Relaxed structures: P63/m Si3N4(10-10) on I-42d CuGaSe2(110)

4 cells of Si3N4(10-10) on 2 of CuGaSe2(110), with [1-210] along [1-10]; the film is strained by +4.1% and −4.9% in the plane and −0.5% along its normal. The learned potential PET-MAD placed the film on the substrate, for up to three pairs of terminations. DFT then relaxed up to 6 Å on each side of the interface, with the rest of the substrate held and the rest of the film rigid, and the same atoms of each slab alone.

The interface (24 Cu, 24 Ga, 96 N, 48 Se and 72 Si atoms), relaxed in r2SCAN+rVV10:
264
Lattice="4.6083 6.4309 0 -8.9742 6.4309 0 0 0 56" pbc="T T F"
Se -3.401 2.473 6.899
Se -5.584 8.904 6.899
Se -7.938 5.701 7.24
Se -1.146 5.7 7.24
Cu -1.494 3.41 7.844
Ga -5.898 6.819 7.819
Ga 0.893 6.819 7.819
Cu -3.676 9.841 7.844
Cu -6.474 9.459 9.04
Cu 0.317 9.459 9.04
Se -4.485 5.522 9.249
Se 2.306 5.522 9.249
Ga -2.25 6.434 9.238
Ga 4.541 6.435 9.238
Se 0.098 2.423 9.253
Se -2.085 8.853 9.253
Ga -1.067 3.226 11.209
Se -7.863 5.647 11.228
Se -1.071 5.647 11.228
Cu -5.586 6.423 11.194
Cu 1.205 6.423 11.194
Se -5.537 8.832 11.184
Se 1.254 8.832 11.184
Ga -3.25 9.657 11.209
Cu 0 0 13.187
Se 0.021 2.399 13.203
Ga -4.487 3.215 13.187
Ga 2.304 3.215 13.187
Se -4.448 5.639 13.172
Se 2.343 5.639 13.172
Cu -2.183 6.431 13.187
Se -2.161 8.83 13.203
Se -1.07 5.615 15.15
Se -3.253 12.045 15.15
Se -3.356 2.424 15.18
Cu -1.091 3.215 15.165
Ga -5.579 6.431 15.165
Ga 1.213 6.431 15.165
Se -5.539 8.855 15.18
Cu -3.274 9.646 15.165
Ga 0 0 17.143
Se 0.039 2.424 17.128
Cu -4.487 3.215 17.143
Cu 2.304 3.215 17.143
Ga -2.183 6.431 17.143
Se -2.144 8.855 17.128
Se -4.466 5.615 17.158
Se 2.326 5.615 17.158
Ga -1.091 3.215 19.121
Se -7.843 5.639 19.136
Se -1.052 5.639 19.136
Cu -5.579 6.431 19.121
Cu 1.213 6.431 19.121
Se -5.557 8.83 19.106
Se 1.234 8.83 19.106
Ga -3.274 9.646 19.121
Cu 0 0 21.099
Se 0.021 2.399 21.114
Ga -4.487 3.215 21.099
Ga 2.304 3.215 21.099
Se -4.448 5.639 21.084
Se 2.343 5.639 21.084
Cu -2.183 6.431 21.099
Se -2.161 8.83 21.114
Se -3.356 2.424 23.092
Cu -1.091 3.215 23.077
Se -1.07 5.615 23.061
Ga -5.579 6.431 23.077
Ga 1.213 6.431 23.077
Se -5.539 8.855 23.092
Cu -3.274 9.646 23.077
Se -3.253 12.045 23.061
Se 0.029 2.429 25.043
Cu 2.249 3.299 24.988
Se -4.394 5.534 25.029
Se -2.097 8.886 24.957
Se 2.321 5.675 25.115
Ga -8.928 6.434 25.096
Ga -2.156 6.491 25.06
Cu 0.221 9.532 25.161
Se -5.542 8.728 26.807
Ga -1.271 3.265 26.941
Ga -3.301 9.683 26.924
Se -0.939 5.674 27.03
Cu -5.483 6.348 26.973
Se -7.756 5.65 27.053
Se -3.469 2.52 27.254
Cu 1.469 6.611 27.333
Se 2.879 5.244 28.551
Se -2.122 8.616 28.644
Cu -2.383 5.655 28.903
Ga -6.564 9.279 28.933
Se -0.062 2.591 28.969
Se -4.695 5.751 29.145
Cu 2.563 6.78 30.204
Ga -1.634 10.284 30.19
Si 0.127 3.476 31.216
Si -2.11 5.172 31.214
Si -6.527 8.409 31.213
Si -4.326 6.729 31.352
N 1.528 7.665 31.52
N -2.928 10.94 31.5
N 3.677 6.113 31.594
N -0.715 9.347 31.596
N -1.492 3.648 31.686
N 1.112 4.829 31.672
N -1.09 6.492 31.701
N -3.337 8.102 31.686
N 0.822 2.037 31.784
N -5.94 6.908 31.8
N -5.556 9.72 31.795
N -3.652 5.298 31.951
Si 2.778 4.801 32.22
Si 0.556 6.401 32.174
Si -1.665 8.038 32.185
Si -3.902 9.675 32.178
Si -0.107 0.788 32.606
Si -2.36 2.371 32.581
Si -6.836 5.617 32.612
Si -4.572 3.997 32.685
N -1.2 1.64 33.597
N -3.463 3.141 33.626
N -5.718 4.82 33.631
N -7.985 6.379 33.6
N 0.604 6.483 33.923
N -1.63 8.104 33.928
N -3.847 9.744 33.926
N 2.837 4.885 33.954
Si 1.737 5.713 34.935
Si -0.502 7.309 34.92
Si -2.737 8.93 34.922
Si -4.987 10.529 34.923
Si -1.104 1.749 35.305
Si -3.347 3.335 35.329
Si -5.597 4.96 35.33
Si -7.845 6.558 35.312
N 0.545 1.672 35.766
N -1.7 3.28 35.786
N -3.942 4.882 35.774
N -6.195 6.499 35.778
N 0.887 4.516 35.895
N -1.357 6.12 35.886
N -3.6 7.73 35.879
N -5.84 9.335 35.885
N 2.558 6.863 35.971
N 0.311 8.453 35.976
N -1.925 10.067 35.98
N -4.175 11.675 35.976
Si 1.497 2.994 36.389
Si -0.746 4.602 36.389
Si -2.99 6.209 36.389
Si -5.233 7.817 36.389
Si 2.439 6.701 37.694
Si 0.195 8.308 37.694
Si -2.048 9.916 37.694
Si -4.292 11.524 37.694
N 1.374 2.827 38.107
N -0.87 4.435 38.107
N -3.113 6.043 38.107
N -5.357 7.65 38.107
N 3.048 5.183 38.196
N 0.804 6.79 38.196
N -1.439 8.398 38.196
N -3.683 10.006 38.196
N -1.219 1.588 38.326
N -3.463 3.196 38.326
N -5.706 4.803 38.326
N -7.95 6.411 38.326
Si 0.427 1.516 38.777
Si -1.816 3.123 38.777
Si -4.06 4.731 38.777
Si -6.304 6.339 38.777
Si 2.19 3.978 39.143
Si -0.054 5.586 39.143
Si -2.297 7.193 39.143
Si -4.541 8.801 39.143
N 1.073 4.789 40.134
N -1.17 6.397 40.134
N -3.414 8.005 40.134
N -5.658 9.612 40.134
N 0.562 1.69 40.497
N -1.681 3.298 40.497
N -3.925 4.906 40.497
N -6.168 6.514 40.497
Si -0.556 2.5 41.488
Si -2.799 4.108 41.488
Si -5.043 5.716 41.488
Si -7.286 7.323 41.488
Si 1.205 4.964 41.854
Si -1.038 6.571 41.854
Si -3.282 8.179 41.854
Si -5.526 9.787 41.854
N 2.852 4.894 42.3
N 0.609 6.501 42.3
N -1.635 8.109 42.3
N -3.879 9.717 42.3
N -1.418 1.295 42.432
N -3.661 2.903 42.432
N -5.905 4.511 42.432
N -8.149 6.119 42.432
N 0.259 3.651 42.524
N -1.985 5.258 42.524
N -4.228 6.866 42.524
N -6.472 8.474 42.524
Si 3.801 6.209 42.937
Si 1.558 7.817 42.937
Si -0.686 9.425 42.937
Si -2.929 11.033 42.937
Si 0.135 3.485 44.243
Si -2.109 5.093 44.243
Si -4.352 6.7 44.243
Si -6.596 8.308 44.243
N 0.746 1.969 44.746
N -1.497 3.577 44.746
N -3.741 5.184 44.746
N 3.679 6.051 44.666
N -5.984 6.792 44.746
N 1.436 7.659 44.666
N -0.808 9.266 44.666
N -3.051 10.874 44.666
N 1.083 4.806 44.877
N -1.16 6.413 44.877
N -3.404 8.021 44.877
N -5.647 9.629 44.877
Si 2.733 4.738 45.317
Si 0.49 6.346 45.317
Si -1.754 7.954 45.317
Si -3.997 9.561 45.317
Si -0.107 0.774 45.689
Si -2.351 2.382 45.689
Si -4.594 3.99 45.689
Si -6.838 5.597 45.689
N -1.21 1.605 46.687
N -3.454 3.213 46.687
N -5.697 4.821 46.687
N -7.941 6.428 46.687
N 2.823 4.865 47.044
N 0.579 6.473 47.044
N -1.664 8.081 47.044
N -3.908 9.688 47.044
Si 1.818 5.832 48.036
Si -0.425 7.44 48.036
Si -2.669 9.047 48.036
Si -4.912 10.655 48.036
Si -1.2 1.618 48.437
Si -3.444 3.226 48.437
Si -5.687 4.833 48.437
Si -7.931 6.441 48.437
N 0.504 1.628 48.881
Si 1.455 2.955 48.933
N -1.739 3.236 48.881
N 0.854 4.486 48.92
Si -0.788 4.563 48.933
N -3.983 4.844 48.881
N -1.389 6.094 48.92
Si -3.032 6.17 48.933
N -6.226 6.452 48.881
N -3.633 7.702 48.92
Si -5.276 7.778 48.933
N -5.876 9.309 48.92
N 2.535 6.84 49.112
N 0.291 8.448 49.112
N -1.952 10.055 49.112
N -4.196 11.663 49.112

The strained slab of P63/m Si3N4(10-10) alone (96 N and 72 Si atoms), relaxed in r2SCAN+rVV10:
168
Lattice="4.6083 6.4309 0 -8.9742 6.4309 0 0 0 30.72" pbc="T T F"
N 3.725 6.081 6.563
N 1.481 7.689 6.563
N -0.763 9.297 6.563
N -3.006 10.904 6.563
N 0.793 1.991 6.735
N -1.45 3.599 6.735
N -3.694 5.207 6.735
N -5.937 6.815 6.735
Si 0.196 3.526 6.778
N 1.148 4.855 6.801
Si -2.048 5.134 6.778
N -1.096 6.463 6.801
Si -4.292 6.742 6.778
N -3.34 8.071 6.801
Si -6.535 8.35 6.778
N -5.583 9.678 6.801
Si 2.864 4.881 7.223
Si 0.62 6.489 7.223
Si -1.623 8.097 7.223
Si -3.867 9.704 7.223
Si -0.173 0.642 7.628
Si -2.417 2.25 7.629
Si -4.661 3.858 7.628
Si -6.904 5.465 7.628
N -1.156 1.639 8.627
N -3.4 3.248 8.627
N -5.643 4.855 8.627
N -7.887 6.463 8.627
N 2.856 4.87 8.985
N 0.612 6.478 8.985
N -1.631 8.086 8.985
N -3.875 9.694 8.985
Si 1.758 5.707 9.976
Si -0.486 7.315 9.976
Si -2.729 8.923 9.976
Si -4.973 10.53 9.976
Si -1.081 1.745 10.35
Si -3.325 3.353 10.35
Si -5.568 4.961 10.35
Si -7.812 6.568 10.35
N 0.567 1.677 10.807
N -1.676 3.284 10.807
N -3.92 4.892 10.807
N -6.163 6.5 10.807
N 0.903 4.511 10.926
N -1.34 6.119 10.926
N -3.584 7.726 10.926
N -5.827 9.334 10.926
N 2.58 6.861 11.009
N 0.336 8.469 11.009
N -1.907 10.076 11.009
N -4.151 11.684 11.009
Si 1.517 2.996 11.433
Si -0.727 4.604 11.433
Si -2.97 6.212 11.433
Si -5.214 7.819 11.433
Si 2.458 6.703 12.739
Si 0.215 8.31 12.739
Si -2.029 9.918 12.739
Si -4.273 11.526 12.739
N 1.393 2.829 13.151
N -0.85 4.437 13.151
N 3.067 5.185 13.241
N -3.094 6.045 13.151
N 0.824 6.793 13.241
N -5.337 7.652 13.151
N -1.42 8.4 13.241
N -3.663 10.008 13.241
N -1.2 1.59 13.371
N -3.443 3.198 13.371
N -5.687 4.805 13.371
N -7.93 6.413 13.371
Si 0.446 1.518 13.821
Si -1.797 3.125 13.821
Si -4.041 4.733 13.821
Si -6.284 6.341 13.821
Si 2.209 3.98 14.188
Si -0.034 5.588 14.188
Si -2.278 7.196 14.188
Si -4.521 8.803 14.188
N 1.092 4.791 15.179
N -1.151 6.399 15.179
N -3.395 8.007 15.179
N -5.638 9.614 15.179
N 0.581 1.693 15.541
N -1.662 3.3 15.541
N -3.906 4.908 15.541
N -6.149 6.516 15.541
Si -0.537 2.502 16.532
Si -2.78 4.11 16.532
Si -5.024 5.718 16.532
Si -7.267 7.326 16.532
Si 1.224 4.966 16.898
Si -1.019 6.574 16.898
Si -3.263 8.181 16.898
Si -5.506 9.789 16.898
N 2.871 4.896 17.344
N 0.628 6.503 17.344
N -1.616 8.111 17.344
N -3.859 9.719 17.344
N -1.399 1.298 17.477
N -3.642 2.905 17.477
N -5.886 4.513 17.477
N -8.129 6.121 17.477
N 0.278 3.653 17.569
N -1.965 5.26 17.569
N -4.209 6.868 17.569
N -6.452 8.476 17.569
Si 3.821 6.212 17.981
Si 1.577 7.819 17.981
Si -0.666 9.427 17.981
Si -2.91 11.035 17.981
Si 0.154 3.487 19.287
Si -2.09 5.095 19.287
Si -4.333 6.703 19.287
Si -6.577 8.31 19.287
N 3.699 6.053 19.711
N 1.455 7.661 19.711
N -0.788 9.268 19.711
N -3.032 10.876 19.711
N 0.766 1.971 19.791
N -1.478 3.579 19.791
N -3.721 5.187 19.791
N -5.965 6.794 19.791
N 1.102 4.808 19.921
N -1.141 6.416 19.921
N -3.385 8.023 19.921
N -5.628 9.631 19.921
Si 2.752 4.74 20.362
Si 0.509 6.348 20.362
Si -1.735 7.956 20.362
Si -3.978 9.563 20.362
Si -0.088 0.776 20.734
Si -2.332 2.384 20.734
Si -4.575 3.992 20.734
Si -6.819 5.599 20.734
N -1.191 1.607 21.731
N -3.434 3.215 21.731
N -5.678 4.823 21.731
N -7.922 6.43 21.731
N 2.842 4.867 22.088
N 0.598 6.475 22.088
N -1.645 8.083 22.088
N -3.889 9.69 22.088
Si 1.837 5.834 23.081
Si -0.406 7.442 23.081
Si -2.65 9.05 23.081
Si -4.893 10.657 23.081
Si -1.181 1.62 23.481
Si -3.425 3.228 23.481
Si -5.668 4.836 23.481
Si -7.912 6.443 23.481
N 0.523 1.631 23.925
N -1.72 3.238 23.925
N -3.964 4.846 23.925
N -6.207 6.454 23.925
Si 1.474 2.957 23.978
N 0.874 4.488 23.964
Si -0.769 4.565 23.978
N -1.37 6.096 23.964
Si -3.013 6.172 23.978
N -3.614 7.704 23.964
Si -5.256 7.78 23.978
N -5.857 9.312 23.964
N 2.554 6.842 24.156
N 0.31 8.45 24.156
N -1.933 10.057 24.156
N -4.177 11.665 24.156
